Relaxed structures from a DFT study of a free-standing (010) film of 2 cation layers cut from polar orthorhombic (Pca21) ZrO2; polar axis c, with 2 × (O replaced by 2 F) on each face per 27 Å² cell

They can include metastable forms, forms that only their symmetry keeps from distorting, and reference structures, such as a clean host or a free molecule. Many lattices were held, and may come from another functional. Learned potentials proposed many of the starting structures, and made any amorphous part.

A film (8 F, 4 O and 4 Zr atoms), relaxed in r2SCAN+rVV10:
16
Lattice="5.0847 0 0 0 5.2732 0 0 0 19" pbc="T T F"
F 2.437 3.644 6.987
F 4.979 4.268 6.986
F 2.802 1.139 7.308
F 0.259 1.499 7.307
Zr 3.925 2.783 8.152
Zr 1.382 5.129 8.152
O 0.611 3.381 9.196
O 3.153 4.531 9.197
O 0.611 0.745 9.803
O 3.154 1.895 9.804
Zr 3.924 0.148 10.847
Zr 1.383 2.494 10.847
F 2.802 3.778 11.692
F 0.259 4.137 11.691
F 2.438 1.01 12.014
F 4.981 1.632 12.013

A film (8 F, 4 O and 4 Zr atoms), relaxed in r2SCAN+rVV10:
16
Lattice="5.0847 0 0 0 5.2732 0 0 0 19.3" pbc="T T F"
F 0.459 1.138 7.01
F 5.054 3.775 7.01
F 2.934 0.66 7.53
F 2.578 3.296 7.53
Zr 4.228 2.215 8.239
Zr 1.284 4.852 8.239
O 5.026 0.604 9.372
O 0.486 3.241 9.373
O 3.028 2.072 9.928
O 2.485 4.708 9.927
Zr 3.826 0.461 11.061
Zr 1.686 3.097 11.061
F 0.036 2.016 11.77
F 0.393 4.653 11.77
F 2.512 1.537 12.29
F 3.002 4.174 12.29
